Relaxed structures from a DFT study of HI adsorbed on Cu(111)

They can include metastable forms and reference structures, such as a clean host or a free molecule. Learned potentials proposed many of the starting structures, and made any amorphous part.

A slab (Cu64HI), relaxed in rev-vdW-DF2 with the first 32 atoms held:
66
Lattice="10.2041 0 0 -5.102 8.837 0 0 0 22.5" pbc="T T F"
Cu 1.276 0.736 6
Cu 3.826 0.736 6
Cu 6.378 0.736 6
Cu 8.929 0.736 6
Cu 0 2.946 6
Cu 2.551 2.946 6
Cu 5.102 2.946 6
Cu 7.653 2.946 6
Cu -1.276 5.155 6
Cu 1.275 5.155 6
Cu 3.826 5.155 6
Cu 6.378 5.155 6
Cu -2.551 7.364 6
Cu 0 7.364 6
Cu 2.551 7.364 6
Cu 5.102 7.364 6
Cu 0 0 8.083
Cu 2.551 0 8.083
Cu 5.102 0 8.083
Cu 7.653 0 8.083
Cu -1.276 2.209 8.083
Cu 1.275 2.209 8.083
Cu 3.826 2.209 8.083
Cu 6.378 2.209 8.083
Cu -2.551 4.418 8.083
Cu 0 4.418 8.083
Cu 2.551 4.418 8.083
Cu 5.102 4.418 8.083
Cu -3.827 6.628 8.083
Cu -1.276 6.628 8.083
Cu 1.276 6.628 8.083
Cu 3.826 6.628 8.083
Cu -0.034 1.493 10.146
Cu 5.067 1.493 10.148
Cu 7.619 1.493 10.149
Cu -1.31 3.704 10.145
Cu 6.345 3.703 10.144
Cu -2.586 5.912 10.148
Cu -0.036 5.911 10.144
Cu 2.517 5.912 10.146
Cu 5.071 5.912 10.144
Cu -3.861 8.116 10.143
Cu -1.311 8.118 10.144
Cu 1.241 8.12 10.149
Cu 2.516 1.502 10.161
Cu 1.249 3.698 10.162
Cu 3.784 3.698 10.162
Cu 3.793 8.12 10.151
Cu 1.225 0.745 12.191
Cu 3.791 0.746 12.196
Cu 6.339 0.759 12.209
Cu 8.885 0.759 12.212
Cu -0.057 2.966 12.197
Cu 5.077 2.97 12.196
Cu 7.611 2.97 12.212
Cu -1.318 5.18 12.206
Cu 1.23 5.196 12.195
Cu 3.79 5.193 12.195
Cu 6.337 5.18 12.209
Cu -2.593 7.387 12.212
Cu -0.042 7.388 12.212
Cu 2.509 7.392 12.213
Cu 5.06 7.387 12.215
Cu 2.512 2.974 12.266
I 2.394 2.656 15.035
H 2.839 4.092 15.707

A slab (Cu64HI), relaxed in rev-vdW-DF2 with the first 32 atoms held:
66
Lattice="10.2041 0 0 -5.102 8.837 0 0 0 22.5" pbc="T T F"
Cu 1.276 0.736 6
Cu 3.826 0.736 6
Cu 6.378 0.736 6
Cu 8.929 0.736 6
Cu 0 2.946 6
Cu 2.551 2.946 6
Cu 5.102 2.946 6
Cu 7.653 2.946 6
Cu -1.276 5.155 6
Cu 1.275 5.155 6
Cu 3.826 5.155 6
Cu 6.378 5.155 6
Cu -2.551 7.364 6
Cu 0 7.364 6
Cu 2.551 7.364 6
Cu 5.102 7.364 6
Cu 0 0 8.083
Cu 2.551 0 8.083
Cu 5.102 0 8.083
Cu 7.653 0 8.083
Cu -1.276 2.209 8.083
Cu 1.275 2.209 8.083
Cu 3.826 2.209 8.083
Cu 6.378 2.209 8.083
Cu -2.551 4.418 8.083
Cu 0 4.418 8.083
Cu 2.551 4.418 8.083
Cu 5.102 4.418 8.083
Cu -3.827 6.628 8.083
Cu -1.276 6.628 8.083
Cu 1.276 6.628 8.083
Cu 3.826 6.628 8.083
Cu -0.032 1.494 10.144
Cu 2.516 1.494 10.144
Cu -1.306 3.704 10.142
Cu 1.24 3.702 10.148
Cu 3.791 3.701 10.145
Cu 6.343 3.701 10.146
Cu -0.034 5.908 10.144
Cu 2.516 5.909 10.144
Cu 5.068 5.91 10.149
Cu -3.86 8.12 10.149
Cu -1.31 8.12 10.146
Cu 3.792 8.121 10.148
Cu 5.075 1.488 10.162
Cu 7.611 1.489 10.161
Cu -2.585 5.911 10.151
Cu 1.24 8.129 10.162
Cu 1.234 0.761 12.212
Cu 3.769 0.755 12.195
Cu 8.903 0.762 12.196
Cu -0.04 2.971 12.212
Cu 2.508 2.97 12.206
Cu 5.056 2.985 12.197
Cu 7.62 2.985 12.19
Cu -1.316 5.18 12.214
Cu 1.234 5.177 12.209
Cu 3.784 5.178 12.212
Cu 6.336 5.182 12.211
Cu -2.596 7.387 12.213
Cu -0.051 7.377 12.195
Cu 2.518 7.373 12.196
Cu 5.064 7.386 12.209
Cu 6.334 0.756 12.265
I 6.587 1.004 15.035
H 0.459 8.748 15.718

A slab (Cu64HI), relaxed in rev-vdW-DF2 with the first 32 atoms held:
66
Lattice="10.2041 0 0 -5.102 8.837 0 0 0 22.5" pbc="T T F"
Cu 1.276 0.736 6
Cu 3.826 0.736 6
Cu 6.378 0.736 6
Cu 8.929 0.736 6
Cu 0 2.946 6
Cu 2.551 2.946 6
Cu 5.102 2.946 6
Cu 7.653 2.946 6
Cu -1.276 5.155 6
Cu 1.275 5.155 6
Cu 3.826 5.155 6
Cu 6.378 5.155 6
Cu -2.551 7.364 6
Cu 0 7.364 6
Cu 2.551 7.364 6
Cu 5.102 7.364 6
Cu 0 0 8.083
Cu 2.551 0 8.083
Cu 5.102 0 8.083
Cu 7.653 0 8.083
Cu -1.276 2.209 8.083
Cu 1.275 2.209 8.083
Cu 3.826 2.209 8.083
Cu 6.378 2.209 8.083
Cu -2.551 4.418 8.083
Cu 0 4.418 8.083
Cu 2.551 4.418 8.083
Cu 5.102 4.418 8.083
Cu -3.827 6.628 8.083
Cu -1.276 6.628 8.083
Cu 1.276 6.628 8.083
Cu 3.826 6.628 8.083
Cu -0.034 1.493 10.145
Cu 2.52 1.494 10.144
Cu 5.068 1.494 10.148
Cu 7.617 1.493 10.144
Cu -1.31 3.702 10.149
Cu 3.793 3.698 10.143
Cu 6.343 3.699 10.143
Cu -2.585 5.911 10.147
Cu -0.034 5.912 10.148
Cu 2.518 5.912 10.146
Cu -1.308 8.122 10.144
Cu 1.241 8.122 10.145
Cu 1.242 3.702 10.151
Cu 5.067 5.921 10.161
Cu -3.868 8.117 10.162
Cu 3.8 8.117 10.162
Cu 1.239 0.775 12.194
Cu 3.786 0.762 12.209
Cu 6.335 0.762 12.207
Cu 8.883 0.777 12.195
Cu -0.042 2.973 12.213
Cu 2.51 2.969 12.214
Cu 5.061 2.969 12.213
Cu 7.611 2.97 12.212
Cu -1.314 5.177 12.209
Cu 1.232 5.178 12.211
Cu 3.777 5.164 12.192
Cu 6.343 5.164 12.195
Cu -2.576 7.388 12.196
Cu -0.041 7.389 12.212
Cu 2.494 7.386 12.197
Cu 5.063 7.393 12.266
I 5.034 7.064 15.04
H -4.915 8.548 15.704

A slab (Cu64HI), relaxed in rev-vdW-DF2 with the first 32 atoms held:
66
Lattice="10.2041 0 0 -5.102 8.837 0 0 0 22.5" pbc="T T F"
Cu 1.276 0.736 6
Cu 3.826 0.736 6
Cu 6.378 0.736 6
Cu 8.929 0.736 6
Cu 0 2.946 6
Cu 2.551 2.946 6
Cu 5.102 2.946 6
Cu 7.653 2.946 6
Cu -1.276 5.155 6
Cu 1.275 5.155 6
Cu 3.826 5.155 6
Cu 6.378 5.155 6
Cu -2.551 7.364 6
Cu 0 7.364 6
Cu 2.551 7.364 6
Cu 5.102 7.364 6
Cu 0 0 8.083
Cu 2.551 0 8.083
Cu 5.102 0 8.083
Cu 7.653 0 8.083
Cu -1.276 2.209 8.083
Cu 1.275 2.209 8.083
Cu 3.826 2.209 8.083
Cu 6.378 2.209 8.083
Cu -2.551 4.418 8.083
Cu 0 4.418 8.083
Cu 2.551 4.418 8.083
Cu 5.102 4.418 8.083
Cu -3.827 6.628 8.083
Cu -1.276 6.628 8.083
Cu 1.276 6.628 8.083
Cu 3.826 6.628 8.083
Cu 2.517 1.489 10.144
Cu 5.067 1.49 10.144
Cu 7.619 1.492 10.149
Cu -1.309 3.702 10.149
Cu 1.241 3.701 10.145
Cu 6.343 3.702 10.148
Cu -2.584 5.913 10.144
Cu -0.035 5.913 10.144
Cu -3.857 8.123 10.142
Cu -1.311 8.121 10.148
Cu 1.24 8.12 10.145
Cu 3.792 8.12 10.145
Cu -0.034 1.492 10.151
Cu 3.791 3.711 10.162
Cu 2.524 5.907 10.162
Cu 5.059 5.907 10.161
Cu 1.235 0.761 12.215
Cu 3.784 0.759 12.209
Cu 6.335 0.76 12.212
Cu 8.887 0.763 12.212
Cu -0.045 2.968 12.213
Cu 2.5 2.958 12.195
Cu 5.068 2.955 12.196
Cu 7.614 2.968 12.209
Cu -1.318 5.18 12.212
Cu 1.217 5.174 12.195
Cu 6.352 5.181 12.196
Cu -2.592 7.389 12.211
Cu -0.043 7.388 12.206
Cu 2.505 7.403 12.197
Cu 5.069 7.404 12.19
Cu 3.783 5.174 12.266
I 3.998 5.437 15.038
H 3.013 4.3 15.707

A slab (Cu64HI), relaxed in rev-vdW-DF2 with the first 32 atoms held:
66
Lattice="10.2041 0 0 -5.102 8.837 0 0 0 22.5" pbc="T T F"
Cu 1.276 0.736 6
Cu 3.826 0.736 6
Cu 6.378 0.736 6
Cu 8.929 0.736 6
Cu 0 2.946 6
Cu 2.551 2.946 6
Cu 5.102 2.946 6
Cu 7.653 2.946 6
Cu -1.276 5.155 6
Cu 1.275 5.155 6
Cu 3.826 5.155 6
Cu 6.378 5.155 6
Cu -2.551 7.364 6
Cu 0 7.364 6
Cu 2.551 7.364 6
Cu 5.102 7.364 6
Cu 0 0 8.083
Cu 2.551 0 8.083
Cu 5.102 0 8.083
Cu 7.653 0 8.083
Cu -1.276 2.209 8.083
Cu 1.275 2.209 8.083
Cu 3.826 2.209 8.083
Cu 6.378 2.209 8.083
Cu -2.551 4.418 8.083
Cu 0 4.418 8.083
Cu 2.551 4.418 8.083
Cu 5.102 4.418 8.083
Cu -3.827 6.628 8.083
Cu -1.276 6.628 8.083
Cu 1.276 6.628 8.083
Cu 3.826 6.628 8.083
Cu -0.033 1.494 10.144
Cu 2.516 1.494 10.145
Cu -1.307 3.703 10.144
Cu 1.241 3.703 10.148
Cu 3.79 3.702 10.144
Cu 6.344 3.703 10.145
Cu -0.034 5.907 10.143
Cu 2.516 5.908 10.143
Cu 5.068 5.911 10.149
Cu -3.86 8.121 10.148
Cu -1.309 8.121 10.146
Cu 3.792 8.12 10.147
Cu 5.075 1.489 10.162
Cu 7.611 1.489 10.162
Cu -2.585 5.911 10.151
Cu 1.241 8.13 10.161
Cu 1.234 0.761 12.212
Cu 3.77 0.758 12.197
Cu 8.904 0.76 12.196
Cu -0.04 2.971 12.209
Cu 2.509 2.971 12.207
Cu 5.057 2.986 12.195
Cu 7.617 2.984 12.195
Cu -1.317 5.178 12.214
Cu 1.234 5.178 12.213
Cu 3.784 5.179 12.212
Cu 6.336 5.183 12.213
Cu -2.595 7.387 12.211
Cu -0.05 7.373 12.193
Cu 2.516 7.373 12.195
Cu 5.063 7.386 12.209
Cu 6.338 0.765 12.266
I 6.287 0.435 15.038
H 6.525 1.918 15.712
